Relaxed crystal structures

LaSeS (P21/c), relaxed in r2SCAN:
{"group": "P2_1/c", "cell": {"a": 8.403, "b": 4.189, "c": 8.397, "beta": 90.19}, "sites": [["La", "4e", 0.2142, 0.2162, 0.3724], ["Se", "4e", 0.4976, 0.6779, 0.3829], ["S", "4e", 0.1336, 0.7389, 0.126]]}
